Relaxed surfaces of HfInAu (F-43m)

Miller indices refer to the conventional cell with roughly a = 6.4 Å. A slab's termination, or an adsorbate's site, needn't be the most stable one. Unless it was free, the lattice is the bulk crystal's, which may come from another functional.

A (111) slab (4 Au, 4 Hf and 4 In atoms), relaxed in PBEsol with the first 6 atoms held:
12
Lattice="4.5189 0 0 -2.2594 3.9134 0 0 0 27.9137" pbc="T T F"
In 2.259 1.304 11.19
Au 0 0 12.112
Hf 0 2.609 13.034
In 0 0 14.879
Au 0 2.609 15.802
Hf 2.259 1.304 16.724
In 0 2.609 7.715
Au 2.259 1.304 8.444
Hf 0 0 9.295
In 0 2.609 18.539
Au 2.259 1.304 19.613
Hf 0 0 20.201

A (100) slab (10 Au, 10 Hf and 10 In atoms), relaxed in PBEsol:
30
Lattice="6.3906 0 0 0 6.3906 0 0 0 30.9766" pbc="T T F"
Au 1.598 4.793 7.823
In 3.348 0.153 8.928
In 6.238 3.042 8.928
Hf 6.323 0.068 9.179
Hf 3.263 3.127 9.179
Au 1.598 1.598 10.711
Au 4.793 4.793 10.709
Hf 3.195 0 12.286
In 6.389 0.001 12.307
Hf 0 3.196 12.286
In 3.197 3.194 12.307
Au 4.793 1.598 13.888
Au 1.598 4.793 13.886
Hf 0.002 0 15.488
In 3.196 0 15.488
Hf 3.194 3.195 15.488
In 6.39 3.195 15.488
Au 1.598 1.598 17.091
Au 4.793 4.793 17.089
Hf 3.195 0 18.691
Hf 0 3.195 18.691
In 3.197 3.196 18.67
In 6.389 6.39 18.67
Au 4.793 1.598 20.267
Au 1.598 4.793 20.266
Hf 3.263 3.264 21.797
Hf 6.323 6.322 21.797
In 6.238 3.348 22.048
In 3.348 6.238 22.048
Au 1.598 1.598 23.153

A (311) slab (8 Au, 8 Hf and 8 In atoms), relaxed in PBEsol with the first 10 atoms held:
24
Lattice="4.5189 0 0 -2.2594 7.4937 0 0 0 29.9331" pbc="T T F"
In 2.259 6.131 11.835
Hf 2.259 0.681 12.799
Au 0 5.45 13.281
In 0 2.725 13.762
Hf 2.259 4.769 14.726
Au 2.259 2.044 15.207
In 0 6.812 15.689
Hf 0 1.362 16.653
Au 2.259 6.131 17.134
In 2.259 3.406 17.616
Au 2.259 0.602 7.569
In 0 5.434 8.04
Hf 0 0 8.945
Au 2.26 4.811 9.454
In 2.26 2.106 9.858
Hf 0 4.066 10.857
Au 0 1.356 11.36
Hf 0 5.414 18.488
Au 0 2.725 19.115
In -0.001 0.015 19.614
Hf 2.259 1.826 20.638
Hf 2.258 4.735 20.62
Au -0.001 6.44 20.96
In -0.001 3.47 21.987

A (331) slab (20 Au, 20 Hf and 20 In atoms), relaxed in PBEsol with the first 26 atoms held:
60
Lattice="9.0377 0 0 2.2594 9.8486 0 0 0 29.6611" pbc="T T F"
Hf 4.519 1.037 11.898
Hf 9.038 1.037 11.898
In 2.259 7.775 12.631
In 6.778 7.775 12.631
Au 4.519 6.22 12.998
Au 9.038 6.22 12.998
Hf 2.259 4.665 13.364
Hf 6.778 4.665 13.364
In 2.259 1.555 14.098
In 6.778 1.555 14.098
Au 0 0 14.464
Au 4.519 0 14.464
Hf 4.519 8.294 14.831
Hf 9.038 8.294 14.831
In 4.519 5.183 15.564
In 9.038 5.183 15.564
Au 2.259 3.628 15.93
Au 6.778 3.628 15.93
Hf 4.519 2.073 16.297
Hf 9.038 2.073 16.297
In 2.259 8.812 17.03
In 6.778 8.812 17.03
Au 4.519 7.257 17.396
Au 9.038 7.257 17.396
Hf 2.259 5.702 17.763
Hf 6.778 5.702 17.763
In 2.206 6.583 8.437
In 6.838 6.558 8.476
Au 9.043 4.92 8.654
Au 4.516 5.186 8.69
Hf 2.391 3.58 8.973
Hf 6.644 3.57 8.971
Hf 9.044 1.943 9.068
In 2.437 0.505 9.396
In 6.613 0.503 9.394
Au 2.248 8.917 9.997
Au 6.795 8.792 10.096
Hf 9.073 7.285 10.356
Hf 4.486 7.352 10.384
In 9.036 4.149 11.248
In 4.519 4.151 11.218
Au 2.255 2.556 11.509
Au 6.782 2.557 11.51
In 6.819 2.527 18.445
In 2.22 2.609 18.488
Au 4.502 1.108 18.844
Au 9.053 0.954 18.935
Hf 4.624 9.37 19.213
Hf 8.926 9.381 19.202
In 4.739 6.232 20.164
In 8.805 6.232 20.163
Hf 2.256 7.704 20.161
Au 6.767 4.485 20.274
Au 2.256 4.786 20.311
Hf 4.44 3.146 20.609
Hf 9.103 3.154 20.583
In 4.52 0.34 21.718
Au 9.1 8.635 21.703
Au 4.434 8.653 21.719
In 9.007 0.57 21.928

A (210) slab (20 Au, 20 Hf and 20 In atoms), relaxed in PBEsol:
60
Lattice="6.3906 0 0 0 14.2899 0 0 0 29.2899" pbc="T T F"
In 0.949 7.731 8.09
Au 1.559 5.115 8.266
Au 4.542 12.246 8.34
In 6.339 2.962 8.46
In 3.045 9.868 8.709
Hf 3.188 3 8.949
Hf 6.195 10.208 9.107
Hf 4.874 0.652 9.201
Au 1.667 0.835 9.573
Au 4.903 7.959 9.691
Hf 0.023 5.722 10.336
In 3.296 5.819 10.28
In 0.136 12.906 10.391
Hf 3.135 12.848 10.464
Au 4.866 3.56 11.004
Au 1.621 10.682 11.095
Hf 0.093 1.462 11.766
In 3.252 1.457 11.8
Hf 3.251 8.583 11.767
In 0.064 8.563 11.853
Au 1.662 6.415 12.486
Au 4.844 13.613 12.515
In 0.055 4.282 13.194
Hf 3.255 4.293 13.189
Hf 0.014 11.438 13.227
In 3.237 11.435 13.228
Au 4.819 9.285 13.948
Au 1.657 2.166 13.952
Hf 0.037 7.133 14.63
In 3.249 7.122 14.639
In 0.053 0.023 14.651
Hf 3.232 0.012 14.66
Au 4.852 4.979 15.337
Au 1.623 12.15 15.342
Hf 0.059 2.852 16.101
In 3.251 2.863 16.096
In 0.041 10 16.062
Hf 3.209 9.997 16.063
Au 4.857 0.73 16.804
Au 1.649 7.822 16.775
In 3.259 12.872 17.437
In 0.057 5.688 17.49
Hf 3.288 5.683 17.524
Hf 0.055 12.851 17.523
Au 4.816 10.753 18.195
Au 1.67 3.585 18.286
Hf 6.331 8.587 18.826
In 3.331 8.528 18.899
In 0.1 1.326 19.01
Hf 3.218 1.422 18.954
Au 1.708 13.475 19.599
Au 4.862 6.31 19.717
Hf 1.678 6.493 20.088
Hf 3 11.226 20.183
Hf 6.383 4.145 20.341
In 6.241 11.567 20.581
In 3.144 4.183 20.83
Au 4.755 2.029 21.024
Au 1.347 9.189 20.95
In 4.145 13.704 21.2
